Relaxed point defects in U2O10KTl7 (Pm)

Each is one defect in a periodic cell, named by the atoms that it adds and removes. Nearby atoms may have rearranged, and its site needn't be the most stable one. Unless it was free, the lattice is the bulk crystal's, which may come from another functional.

N in place of one O atom (K3NO29Tl21U6, charge -1), loosely relaxed in r2SCAN:
60
Lattice="-9.453 0 -0.0887 -0.039 0 -9.4577 0 -13.1994 0" pbc="T T T"
K -6.656 -10.998 -8.697
K -6.646 -6.606 -8.715
K -6.647 -2.195 -8.71
O -8.047 -8.797 -8.21
O -8.036 -4.404 -8.214
O -8.045 -0.001 -8.212
O -1.454 -8.788 -7.924
O -1.452 -4.401 -7.937
O -1.451 -0.013 -7.921
Tl -3.854 -13.152 -7.655
Tl -3.856 -8.85 -7.654
Tl -3.851 -4.403 -7.65
Tl -0.929 -11.002 -6.59
Tl -0.929 -6.623 -6.566
Tl -0.929 -2.174 -6.566
O -3.346 -10.999 -6.368
O -3.371 -6.58 -6.312
O -3.376 -2.219 -6.313
O -6.237 -6.575 -6.069
O -6.246 -2.233 -6.067
O -6.207 -10.994 -6.046
Tl -7.614 -13.193 -5.728
Tl -7.618 -8.802 -5.732
Tl -7.659 -4.404 -5.743
U -4.706 -11 -4.728
O -4.751 -8.766 -4.699
U -4.73 -6.595 -4.746
O -4.726 -4.4 -4.676
U -4.735 -2.205 -4.748
O -4.771 -0.034 -4.716
Tl -1.853 -13.078 -3.877
Tl -1.857 -8.929 -3.88
Tl -1.829 -4.398 -3.869
N -3.201 -11.009 -3.411
O -3.204 -6.591 -3.4
O -3.206 -2.2 -3.404
O -6.096 -6.593 -3.165
O -6.096 -2.211 -3.164
O -6.132 -11 -3.122
Tl -8.551 -11.001 -2.981
Tl -8.573 -6.623 -2.986
Tl -8.571 -2.178 -2.987
Tl -5.584 -13.173 -1.968
Tl -5.58 -8.823 -1.974
Tl -5.604 -4.401 -1.95
O -8.069 -8.793 -1.613
O -8.071 -4.4 -1.611
O -8.069 -0.008 -1.615
O -1.543 -8.789 -1.375
O -1.549 -4.395 -1.389
O -1.538 -0.02 -1.371
Tl -2.962 -11.002 -1.015
Tl -2.88 -6.612 -0.93
Tl -2.892 -2.187 -0.935
O -9.444 -11.001 -0.118
U -0.029 -8.802 -0.009
O -0.013 -6.598 -0.032
U -0.025 -4.401 -0.01
O -0.008 -2.203 -0.026
U -0.026 0 -0.008

N in place of one O atom (K3NO29Tl21U6, charge +1), loosely relaxed in r2SCAN:
60
Lattice="-9.453 0 -0.0887 -0.039 0 -9.4577 0 -13.1994 0" pbc="T T T"
O -0.08 -6.594 -9.453
U -0.093 -4.398 -9.443
O -0.083 -2.202 -9.448
K -6.626 -10.996 -8.781
K -6.665 -6.542 -8.699
K -6.66 -2.26 -8.695
O -8.013 -8.783 -8.22
O -8.106 -4.399 -8.161
O -8.005 -0.015 -8.23
O -1.413 -13.126 -7.957
O -1.422 -8.869 -7.965
O -1.499 -4.401 -7.922
Tl -3.815 -13.156 -7.723
Tl -3.821 -8.84 -7.722
Tl -3.904 -4.401 -7.645
Tl -0.879 -10.996 -6.572
Tl -0.97 -6.628 -6.603
Tl -0.973 -2.172 -6.605
O -3.428 -6.745 -6.37
O -3.433 -2.052 -6.374
O -3.35 -10.998 -6.257
O -6.442 -10.998 -6.096
O -6.264 -6.48 -6.106
O -6.266 -2.322 -6.102
Tl -7.727 -8.715 -5.738
Tl -7.76 -4.401 -5.725
Tl -7.734 -0.082 -5.744
U -4.887 -11 -4.883
U -4.767 -6.595 -4.82
O -4.488 -4.4 -4.846
U -4.767 -2.203 -4.819
O -5.047 -13.135 -4.746
O -5.041 -8.864 -4.748
Tl -1.941 -8.868 -3.857
Tl -1.903 -4.403 -3.926
Tl -1.937 -13.131 -3.847
O -3.262 -6.738 -3.469
O -3.258 -2.063 -3.473
O -6.122 -6.434 -3.265
O -6.121 -2.368 -3.261
N -3.531 -11.002 -3.23
Tl -8.62 -6.551 -2.989
Tl -8.616 -2.251 -2.992
Tl -8.62 -10.997 -2.789
O -4.889 -10.998 -2.679
Tl -5.527 -8.528 -1.914
Tl -5.617 -4.4 -1.934
Tl -5.536 -0.269 -1.915
O -7.984 -8.75 -1.623
O -8.064 -4.397 -1.561
O -7.994 -0.049 -1.634
O -1.456 -8.792 -1.414
O -1.548 -4.397 -1.404
O -1.47 -0.007 -1.404
Tl -2.825 -6.573 -0.919
Tl -2.832 -2.226 -0.918
Tl -2.763 -10.997 -0.756
O -9.361 -11.001 -0.279
U -9.422 -8.784 -0.112
U -9.423 -0.015 -0.113

N in place of one O atom (K3NO29Tl21U6, charge +3), loosely relaxed in r2SCAN:
60
Lattice="-9.453 0 -0.0887 -0.039 0 -9.4577 0 -13.1994 0" pbc="T T T"
O -0.179 -2.224 -9.437
U -0.103 -0.044 -9.449
K -6.732 -6.551 -8.666
K -6.74 -2.251 -8.671
K -6.704 -10.994 -8.602
O -8.125 -8.769 -8.176
O -8.172 -4.406 -8.172
O -8.12 -0.022 -8.172
O -1.533 -13.189 -7.954
O -1.536 -8.753 -7.992
O -1.566 -4.449 -7.959
Tl -3.935 -8.599 -7.806
Tl -3.929 -0.19 -7.795
Tl -3.954 -4.406 -7.693
O -3.602 -10.977 -6.722
Tl -1.042 -10.982 -6.622
Tl -0.997 -6.55 -6.618
Tl -0.986 -2.271 -6.633
O -3.468 -6.578 -6.301
O -3.469 -2.234 -6.31
O -6.282 -6.513 -5.986
O -6.284 -2.301 -5.991
O -6.531 -10.995 -5.906
Tl -7.828 -8.746 -5.716
Tl -7.782 -4.411 -5.726
Tl -7.832 -0.044 -5.726
U -4.743 -11.001 -5.056
O -4.804 -13.021 -4.852
O -4.811 -8.983 -4.811
U -4.77 -6.602 -4.738
U -4.771 -2.203 -4.748
O -4.682 -4.4 -4.523
Tl -1.879 -4.394 -3.922
N -2.704 -11.007 -3.808
Tl -1.663 -8.596 -3.838
Tl -1.655 -0.212 -3.807
O -3.203 -6.745 -3.466
O -3.212 -2.047 -3.467
O -6.049 -6.691 -3.099
O -6.065 -2.102 -3.114
Tl -8.562 -2.274 -2.968
O -3.647 -11.013 -2.936
Tl -8.556 -6.512 -2.947
Tl -8.786 -11.001 -2.76
Tl -5.672 -8.785 -1.979
Tl -5.71 -0.013 -1.99
Tl -5.578 -4.39 -1.918
O -8.064 -8.762 -1.601
O -8.074 -4.339 -1.613
O -8.091 -0.111 -1.59
O -1.522 -8.799 -1.43
O -1.589 -4.386 -1.426
O -1.55 -0.004 -1.4
Tl -2.905 -6.551 -0.951
Tl -2.92 -2.245 -0.94
Tl -2.758 -10.998 -0.452
O -0.047 -11.003 -0.106
O -0.056 -6.568 -0.086
U -0.047 -8.755 -0.015
U -0.094 -4.397 -0.017

N in place of one O atom (K3NO29Tl21U6, atomic moments summing to 0.7 μB), loosely relaxed in r2SCAN:
60
Lattice="-9.453 0 -0.0887 -0.039 0 -9.4577 0 -13.1994 0" pbc="T T T"
K -6.674 -10.996 -8.723
K -6.657 -6.597 -8.701
K -6.661 -2.209 -8.704
O -8.065 -8.787 -8.216
O -8.065 -4.408 -8.229
O -8.052 -0.008 -8.212
O -1.467 -8.794 -7.938
O -1.464 -4.399 -7.943
O -1.463 -0.007 -7.934
Tl -3.864 -13.186 -7.659
Tl -3.862 -8.818 -7.652
Tl -3.862 -4.408 -7.657
Tl -0.9 -11.003 -6.608
Tl -0.927 -6.617 -6.58
Tl -0.941 -2.181 -6.572
O -3.359 -11.005 -6.29
O -3.37 -6.607 -6.311
O -3.385 -2.198 -6.334
O -6.26 -10.974 -6.086
O -6.218 -6.553 -6.056
O -6.239 -2.273 -6.061
Tl -7.677 -4.406 -5.757
Tl -7.635 -8.774 -5.741
Tl -7.622 -0.016 -5.74
U -4.764 -11.003 -4.772
U -4.725 -2.201 -4.757
O -4.816 -0.01 -4.768
O -4.758 -8.798 -4.708
U -4.713 -6.601 -4.741
O -4.642 -4.398 -4.637
Tl -1.845 -8.905 -3.865
Tl -1.839 -4.4 -3.881
Tl -1.837 -13.107 -3.845
O -3.176 -6.655 -3.406
O -3.179 -2.108 -3.429
N -3.168 -11.043 -3.346
O -6.066 -11.002 -3.16
O -6.075 -6.596 -3.163
O -6.075 -2.205 -3.168
Tl -8.539 -11.003 -2.99
Tl -8.572 -6.612 -2.993
Tl -8.563 -2.191 -3.006
Tl -5.592 -8.781 -1.943
Tl -5.614 -4.399 -1.947
Tl -5.594 -0.023 -1.943
O -8.074 -13.194 -1.611
O -8.076 -8.825 -1.616
O -8.096 -4.387 -1.635
O -1.56 -8.822 -1.396
O -1.577 -4.384 -1.398
O -1.554 0 -1.395
Tl -2.879 -11.014 -0.97
Tl -2.881 -6.609 -0.929
Tl -2.901 -2.186 -0.942
O -0.043 -6.604 -0.071
O -0.037 -11.005 -0.012
U -0.038 -8.8 -0.019
U -0.047 -4.399 -0.027
O -0.034 -2.196 -0.038
U -0.03 -0.007 -0.011

N in place of one O atom (K3NO29Tl21U6, charge +2, atomic moments summing to 0.7 μB), loosely relaxed in r2SCAN:
60
Lattice="-9.453 0 -0.0887 -0.039 0 -9.4577 0 -13.1994 0" pbc="T T T"
O -0.091 -6.588 -9.451
U -0.096 -4.398 -9.446
O -0.095 -2.209 -9.442
K -6.625 -10.997 -8.785
K -6.669 -6.519 -8.676
K -6.667 -2.28 -8.672
O -8.003 -8.776 -8.241
O -8 -0.021 -8.246
O -8.132 -4.4 -8.142
O -1.411 -13.129 -7.957
O -1.417 -8.865 -7.965
O -1.523 -4.402 -7.934
Tl -3.817 -8.78 -7.763
Tl -3.812 -0.015 -7.764
Tl -3.921 -4.4 -7.638
Tl -0.922 -10.995 -6.581
Tl -0.97 -6.59 -6.617
Tl -0.975 -2.211 -6.615
O -3.414 -10.996 -6.352
O -3.441 -2.065 -6.353
O -3.437 -6.732 -6.349
O -6.505 -10.998 -6.107
O -6.266 -6.518 -6.082
O -6.268 -2.284 -6.077
Tl -7.795 -8.716 -5.77
Tl -7.802 -0.079 -5.775
Tl -7.749 -4.4 -5.712
U -4.906 -10.999 -4.965
U -4.768 -6.6 -4.809
O -4.527 -4.4 -4.822
U -4.769 -2.2 -4.808
O -4.999 -13.053 -4.731
O -4.998 -8.945 -4.731
Tl -1.904 -4.404 -3.938
Tl -1.829 -8.749 -3.839
Tl -1.826 -0.052 -3.828
O -3.26 -6.733 -3.472
O -3.259 -2.066 -3.473
N -3.421 -10.998 -3.228
O -6.118 -6.47 -3.249
O -6.116 -2.329 -3.244
Tl -8.623 -6.513 -2.994
Tl -8.621 -2.289 -3.001
Tl -8.642 -10.999 -2.796
O -4.651 -11 -2.665
Tl -5.593 -8.498 -1.89
Tl -5.602 -4.4 -1.934
Tl -5.6 -0.299 -1.884
O -8.019 -8.732 -1.652
O -8.028 -0.073 -1.657
O -8.049 -4.395 -1.557
O -1.481 -8.767 -1.408
O -1.54 -4.397 -1.417
O -1.491 -0.036 -1.398
Tl -2.841 -6.547 -0.915
Tl -2.844 -2.256 -0.911
Tl -2.68 -10.998 -0.64
O -9.379 -11.001 -0.297
U -9.427 -8.775 -0.118
U -9.43 -0.025 -0.116
